Relaxed structures from a DFT study of these cases:
- the reaction Co(CH3COO)* + CH3COOH(g) → Co(CH3COO)2* + 0.5 H2(g) at the added Co atom (originally bonded to 3 Co) on Co(0001) with an adatom
- the reaction Co(CH3COO)2* → Co(CH3COO)2(g) at the added Co atom (originally bonded to 3 Co) on Co(0001) with an adatom
- the reaction Co* + 2 CH3COOH(g) → Co(CH3COO)2(g) + H2(g) at the added Co atom (originally bonded to 3 Co) on Co(0001) with an adatom
- the etch reaction Co(s) + 2 CH3COOH(g) → Co(CH3COO)2(g) + H2(g) of bulk Co (P63/mmc)
- the added Co atom (originally bonded to 3 Co) carrying 1 CH3COO on Co(0001) with an adatom
- the added Co atom (originally bonded to 3 Co) carrying 2 CH3COO on Co(0001) with an adatom

They can include metastable forms and reference structures, such as a clean host or a free molecule. Learned potentials proposed many of the starting structures, and made any amorphous part.

A slab (4 C, 76 Co, 6 H and 4 O atoms, net moment 133.6 μB), relaxed in r2SCAN+rVV10 with the first 25 atoms held:
90
Lattice="12.3167 0 0 6.1583 10.6666 0 0 0 25" pbc="T T F"
Co 0 0 6
Co 2.463 0 6
Co 4.927 0 6
Co 7.39 0 6
Co 9.853 0 6
Co 1.232 2.133 6
Co 3.695 2.133 6
Co 6.158 2.133 6
Co 8.622 2.133 6
Co 11.085 2.133 6
Co 2.463 4.267 6
Co 4.927 4.267 6
Co 7.39 4.267 6
Co 9.853 4.267 6
Co 12.317 4.267 6
Co 3.695 6.4 6
Co 6.158 6.4 6
Co 8.622 6.4 6
Co 11.085 6.4 6
Co 13.548 6.4 6
Co 4.927 8.533 6
Co 7.39 8.533 6
Co 9.853 8.533 6
Co 12.317 8.533 6
Co 14.78 8.533 6
Co 2.5 1.418 7.945
Co 9.873 1.404 7.939
Co 12.342 1.404 7.929
Co 3.724 3.55 7.929
Co 11.121 3.548 7.909
Co 8.613 3.559 7.936
Co 4.951 5.687 7.934
Co 7.379 5.672 7.918
Co 14.788 5.692 7.936
Co 8.634 7.844 7.88
Co 13.553 7.825 7.927
Co 12.348 9.947 7.942
Co 9.862 9.975 7.944
Co 17.248 9.965 7.939
Co 4.963 1.427 7.96
Co 7.392 1.408 7.966
Co 6.184 3.536 8.027
Co 13.538 3.558 7.966
Co 9.86 5.702 7.966
Co 12.283 5.686 8.015
Co 6.191 7.822 7.968
Co 11.088 7.798 7.97
Co 16.039 7.834 7.951
Co 14.79 9.931 7.95
Co 7.432 9.97 7.976
Co 9.874 4.211 9.83
Co 8.543 6.488 9.846
Co 7.394 -0.001 9.934
Co 12.311 0 9.915
Co 1.257 2.105 9.884
Co 3.711 2.114 9.911
Co 8.665 2.092 9.859
Co 11.109 2.121 9.872
Co 2.485 4.255 9.867
Co 4.892 4.309 9.88
Co 13.541 6.424 9.877
Co 16.017 6.428 9.891
Co 9.835 8.538 9.909
Co 12.275 8.523 9.922
Co 14.751 8.54 9.915
Co 17.245 8.544 9.921
Co 15.991 10.633 9.932
Co 11.092 10.658 9.911
Co 2.471 0.013 9.979
Co 6.143 6.415 9.964
Co 7.371 8.57 9.952
Co 6.184 2.13 10.099
Co 7.427 4.324 10.107
Co 12.349 4.278 10.07
Co 10.993 6.399 10.27
O 6.836 3.287 11.732
Co 9.103 5.337 11.68
O 12.527 4.302 12.068
O 10.969 5.884 12.294
C 11.776 4.995 12.781
C 7.423 3.377 12.865
O 8.312 4.238 13.103
H 7.507 1.428 13.647
H 5.963 2.226 13.904
C 7.04 2.383 13.91
C 11.758 4.813 14.264
H 12.517 4.101 14.573
H 10.768 4.453 14.555
H 11.908 5.776 14.753
H 7.388 2.694 14.891

A slab (4 C, 76 Co, 6 H and 4 O atoms, net moment 133.6 μB), relaxed in r2SCAN+rVV10 with the first 25 atoms held:
90
Lattice="12.3167 0 0 6.1583 10.6666 0 0 0 25" pbc="T T F"
Co 0 0 6
Co 2.463 0 6
Co 4.927 0 6
Co 7.39 0 6
Co 9.853 0 6
Co 1.232 2.133 6
Co 3.695 2.133 6
Co 6.158 2.133 6
Co 8.622 2.133 6
Co 11.085 2.133 6
Co 2.463 4.267 6
Co 4.927 4.267 6
Co 7.39 4.267 6
Co 9.853 4.267 6
Co 12.317 4.267 6
Co 3.695 6.4 6
Co 6.158 6.4 6
Co 8.622 6.4 6
Co 11.085 6.4 6
Co 13.548 6.4 6
Co 4.927 8.533 6
Co 7.39 8.533 6
Co 9.853 8.533 6
Co 12.317 8.533 6
Co 14.78 8.533 6
Co 4.902 1.408 7.929
Co 7.39 1.415 7.935
Co 9.856 1.422 7.928
Co 12.304 1.409 7.937
Co 3.675 3.544 7.946
Co 13.564 3.554 7.946
Co 4.898 5.679 7.929
Co 7.366 5.666 7.906
Co 12.33 5.674 7.879
Co 6.138 7.824 7.939
Co 8.628 7.83 7.937
Co 11.074 7.848 7.919
Co 16.016 7.827 7.942
Co 12.296 9.945 7.939
Co 14.777 9.931 7.95
Co 2.448 1.395 7.966
Co 6.168 3.568 7.964
Co 8.636 3.585 8.013
Co 11.066 3.568 7.971
Co 9.862 5.678 7.967
Co 14.774 5.661 7.974
Co 13.526 7.804 7.966
Co 7.381 9.967 7.966
Co 9.82 9.953 8.021
Co 17.216 9.971 7.953
Co 8.564 6.408 9.829
Co 11.2 6.421 9.845
Co 4.982 0.005 9.897
Co 9.869 0.015 9.917
Co 3.668 2.13 9.915
Co 6.133 2.119 9.864
Co 8.643 2.125 9.878
Co 13.534 2.127 9.913
Co 11.093 2.166 9.918
Co 4.889 4.252 9.884
Co 12.331 4.274 9.909
Co 3.695 6.399 9.913
Co 6.136 6.376 9.867
Co 13.592 6.385 9.948
Co 7.332 8.514 9.863
Co 14.785 8.522 9.922
Co 17.225 8.561 9.923
Co 13.567 10.647 9.893
Co 6.157 10.655 9.936
Co 2.468 4.245 9.989
Co 12.345 8.536 9.956
Co 7.386 4.231 10.067
Co 9.88 8.464 10.09
Co 8.602 10.647 10.094
Co 9.897 4.345 10.266
Co 9.924 6.527 11.681
O 9.362 9.54 11.713
O 7.329 4.045 12.064
O 9.469 4.634 12.292
C 8.304 4.347 12.778
C 9.181 9.005 12.862
O 9.457 7.799 13.1
H 7.532 10.017 13.688
H 2.903 0.184 13.914
C 8.59 9.868 13.926
C 8.164 4.4 14.265
H 7.165 4.103 14.568
H 8.373 5.418 14.601
H 8.912 3.75 14.721
H 8.68 9.401 14.903

A slab (4 C, 76 Co, 6 H and 4 O atoms, net moment 133.3 μB), relaxed in r2SCAN+rVV10 with the first 25 atoms held:
90
Lattice="12.3167 0 0 6.1583 10.6666 0 0 0 25" pbc="T T F"
Co 0 0 6
Co 2.463 0 6
Co 4.927 0 6
Co 7.39 0 6
Co 9.853 0 6
Co 1.232 2.133 6
Co 3.695 2.133 6
Co 6.158 2.133 6
Co 8.622 2.133 6
Co 11.085 2.133 6
Co 2.463 4.267 6
Co 4.927 4.267 6
Co 7.39 4.267 6
Co 9.853 4.267 6
Co 12.317 4.267 6
Co 3.695 6.4 6
Co 6.158 6.4 6
Co 8.622 6.4 6
Co 11.085 6.4 6
Co 13.548 6.4 6
Co 4.927 8.533 6
Co 7.39 8.533 6
Co 9.853 8.533 6
Co 12.317 8.533 6
Co 14.78 8.533 6
Co 4.908 1.399 7.944
Co 8.626 3.514 7.902
Co 13.564 3.534 7.894
Co 4.919 5.674 7.93
Co 9.862 5.701 7.921
Co 14.759 5.671 7.941
Co 8.601 7.804 7.922
Co 16.011 7.819 7.92
Co 7.379 9.92 7.949
Co 9.836 9.947 7.937
Co 12.308 9.932 7.931
Co 14.788 9.957 7.945
Co 2.47 1.401 7.953
Co 7.379 1.415 7.959
Co 9.863 1.404 7.992
Co 12.297 1.418 7.963
Co 3.689 3.512 7.958
Co 6.159 3.537 7.956
Co 11.066 3.534 7.959
Co 7.404 5.665 7.959
Co 12.309 5.687 7.973
Co 6.134 7.769 7.953
Co 11.073 7.816 8.01
Co 13.543 7.821 7.983
Co 17.226 9.956 7.966
Co 0.025 0.002 9.899
Co 2.465 0.034 9.923
Co 4.909 0.004 9.904
Co 1.254 2.138 9.914
Co 6.152 2.107 9.912
Co 12.396 4.233 9.866
Co 2.495 4.282 9.914
Co 4.922 4.272 9.907
Co 7.369 4.284 9.909
Co 9.774 4.311 9.883
Co 3.708 6.422 9.883
Co 6.174 6.406 9.932
Co 8.625 6.418 9.941
Co 7.385 8.519 9.907
Co 4.956 8.557 9.925
Co 9.818 8.552 9.886
Co 14.831 8.559 9.884
Co 13.508 10.629 9.881
Co 3.714 2.136 9.972
Co 8.575 2.167 9.969
Co 13.577 6.426 9.975
Co 15.995 10.645 10.04
Co 11.129 2.214 10.066
Co 11.07 6.324 10.103
Co 12.317 8.541 10.063
O 9.928 1.422 11.519
O 12.217 7.116 11.577
Co 11.079 4.257 11.723
C 9.788 1.904 12.72
C 12.406 6.589 12.75
O 10.272 3.004 13.043
O 11.943 5.473 13.05
H 8.023 0.887 13.268
H 14.213 7.534 13.285
C 9.019 1.066 13.682
C 13.216 7.389 13.711
H 9.505 0.093 13.776
H 12.77 8.379 13.823
H 8.947 1.553 14.65
H 13.286 6.887 14.671

A slab (4 C, 76 Co, 6 H and 4 O atoms, net moment 133.4 μB), relaxed in r2SCAN+rVV10 with the first 25 atoms held:
90
Lattice="12.3167 0 0 6.1583 10.6666 0 0 0 25" pbc="T T F"
Co 0 0 6
Co 2.463 0 6
Co 4.927 0 6
Co 7.39 0 6
Co 9.853 0 6
Co 1.232 2.133 6
Co 3.695 2.133 6
Co 6.158 2.133 6
Co 8.622 2.133 6
Co 11.085 2.133 6
Co 2.463 4.267 6
Co 4.927 4.267 6
Co 7.39 4.267 6
Co 9.853 4.267 6
Co 12.317 4.267 6
Co 3.695 6.4 6
Co 6.158 6.4 6
Co 8.622 6.4 6
Co 11.085 6.4 6
Co 13.548 6.4 6
Co 4.927 8.533 6
Co 7.39 8.533 6
Co 9.853 8.533 6
Co 12.317 8.533 6
Co 14.78 8.533 6
Co 2.462 1.438 7.934
Co 4.938 1.417 7.95
Co 9.863 1.414 7.932
Co 3.69 3.57 7.94
Co 8.596 3.569 7.941
Co 11.087 3.551 7.915
Co 4.926 5.693 7.923
Co 7.38 5.667 7.934
Co 6.174 7.847 7.948
Co 8.633 7.822 7.925
Co 16.04 7.829 7.945
Co 9.878 9.947 7.947
Co 14.793 9.935 7.936
Co 7.368 1.415 7.956
Co 12.327 1.413 7.963
Co 6.162 3.538 8.01
Co 13.57 3.576 7.95
Co 9.842 5.693 7.971
Co 12.305 5.7 7.96
Co 14.788 5.688 7.959
Co 11.087 7.815 7.977
Co 13.533 7.813 7.957
Co 12.326 9.929 7.962
Co 7.396 9.982 7.953
Co 17.281 9.976 7.957
Co 8.67 2.1 9.838
Co 2.474 0.01 9.904
Co 7.384 0.001 9.894
Co 4.943 0.071 9.905
Co 1.23 2.127 9.926
Co 3.695 2.149 9.902
Co 11.127 2.107 9.913
Co 9.898 4.21 9.894
Co 4.891 4.292 9.876
Co 12.327 4.259 9.907
Co 6.146 6.412 9.898
Co 8.562 6.435 9.895
Co 13.572 6.379 9.91
Co 15.999 6.408 9.912
Co 14.772 8.52 9.906
Co 17.238 8.545 9.915
Co 7.381 8.557 9.91
Co 9.801 8.57 9.948
Co 16.025 10.64 9.902
Co 14.766 4.256 9.958
Co 12.334 8.565 10.015
Co 6.164 10.655 9.993
Co 6.176 2.144 10.105
Co 7.459 4.303 10.095
Co 11.041 6.321 10.069
O 11.113 7.757 11.5
O 6.888 3.242 11.705
Co 9.216 5.299 11.749
C 10.612 7.646 12.699
C 7.498 3.275 12.835
O 9.892 6.685 13.022
O 8.385 4.121 13.098
H 10.637 9.688 13.228
H 7.518 1.272 13.473
C 10.955 8.734 13.657
C 7.125 2.228 13.832
H 12.04 8.781 13.771
H 6.04 2.133 13.884
H 10.476 8.568 14.617
H 7.547 2.452 14.807

A slab (4 C, 76 Co, 6 H and 4 O atoms, net moment 133.5 μB), relaxed in r2SCAN+rVV10 with the first 25 atoms held:
90
Lattice="12.3167 0 0 6.1583 10.6666 0 0 0 25" pbc="T T F"
Co 0 0 6
Co 2.463 0 6
Co 4.927 0 6
Co 7.39 0 6
Co 9.853 0 6
Co 1.232 2.133 6
Co 3.695 2.133 6
Co 6.158 2.133 6
Co 8.622 2.133 6
Co 11.085 2.133 6
Co 2.463 4.267 6
Co 4.927 4.267 6
Co 7.39 4.267 6
Co 9.853 4.267 6
Co 12.317 4.267 6
Co 3.695 6.4 6
Co 6.158 6.4 6
Co 8.622 6.4 6
Co 11.085 6.4 6
Co 13.548 6.4 6
Co 4.927 8.533 6
Co 7.39 8.533 6
Co 9.853 8.533 6
Co 12.317 8.533 6
Co 14.78 8.533 6
Co 4.902 1.411 7.944
Co 7.382 1.434 7.937
Co 12.291 1.422 7.927
Co 6.166 3.573 7.945
Co 11.093 3.569 7.941
Co 4.933 5.683 7.922
Co 9.836 5.679 7.9
Co 12.341 5.708 7.943
Co 6.137 7.816 7.948
Co 13.547 7.797 7.94
Co 16.005 7.839 7.918
Co 7.399 9.944 7.949
Co 12.296 9.957 7.918
Co 2.458 1.401 7.959
Co 9.841 1.413 7.953
Co 3.676 3.548 7.959
Co 8.598 3.567 7.963
Co 13.571 3.556 7.95
Co 7.383 5.672 7.954
Co 14.774 5.676 8.001
Co 8.628 7.835 7.958
Co 11.081 7.832 7.974
Co 9.842 9.948 7.981
Co 14.786 9.964 7.954
Co 17.213 9.976 7.951
Co 12.275 4.229 9.845
Co 4.975 0.032 9.943
Co 7.413 0.011 9.888
Co 1.232 2.127 9.886
Co 6.139 2.149 9.894
Co 8.623 2.13 9.947
Co 11.063 2.107 9.91
Co 3.686 2.201 9.909
Co 9.805 4.231 9.92
Co 4.927 4.275 9.91
Co 11.036 6.331 9.89
Co 3.738 6.435 9.859
Co 6.19 6.381 9.918
Co 8.616 6.381 9.915
Co 7.37 8.505 9.896
Co 14.794 8.544 9.911
Co 12.381 8.564 9.892
Co 17.249 8.567 9.913
Co 6.157 10.656 9.902
Co 2.447 0.028 10.014
Co 9.856 -0.001 9.99
Co 7.373 4.254 9.998
Co 14.753 4.269 10.11
Co 13.481 6.432 10.103
Co 9.899 8.454 10.062
O 9.828 9.886 11.499
O 14.071 5.379 11.711
Co 11.724 7.418 11.741
C 10.317 9.759 12.7
C 13.451 5.402 12.836
O 11.035 8.796 13.018
O 12.552 6.237 13.092
H 4.104 1.13 13.25
H 13.49 3.392 13.455
C 3.804 0.167 13.67
H 2.718 0.194 13.787
C 13.831 4.36 13.835
H 2.6 4.308 13.922
H 10.445 10.665 14.628
H 13.37 4.558 14.798

A molecule (4 C, 1 Co, 6 H and 4 O atoms, net moment 3 μB), relaxed in r2SCAN+rVV10:
15
pbc="F F F"
Co -0.013 0.003 -0.032
O 1.265 0.671 -1.414
C 1.723 1.478 -0.542
C 2.853 2.395 -0.865
O 1.198 1.457 0.617
H 3.783 1.826 -0.801
H 2.76 2.758 -1.886
H 2.896 3.217 -0.156
O -0.517 -1.801 0.671
C -1.736 -1.473 0.514
C -2.844 -2.397 0.886
O -1.982 -0.316 0.043
H -3.606 -2.391 0.108
H -3.312 -2.025 1.8
H -2.47 -3.402 1.058

A molecule (4 C, 1 Co, 6 H and 4 O atoms, net moment 1 μB), relaxed in r2SCAN+rVV10:
15
pbc="F F F"
Co 0.017 0.03 0.006
O -1.381 0.671 1.129
C -0.823 0.06 2.108
C -1.417 0.069 3.47
O 0.245 -0.564 1.831
H -1.866 1.039 3.675
H -2.211 -0.68 3.506
H -0.665 -0.182 4.213
O -0.207 0.628 -1.817
C 0.851 -0.011 -2.098
C 1.408 -0.081 -3.473
O 1.411 -0.619 -1.117
H 1.19 -1.067 -3.888
H 0.959 0.68 -4.105
H 2.49 0.027 -3.44
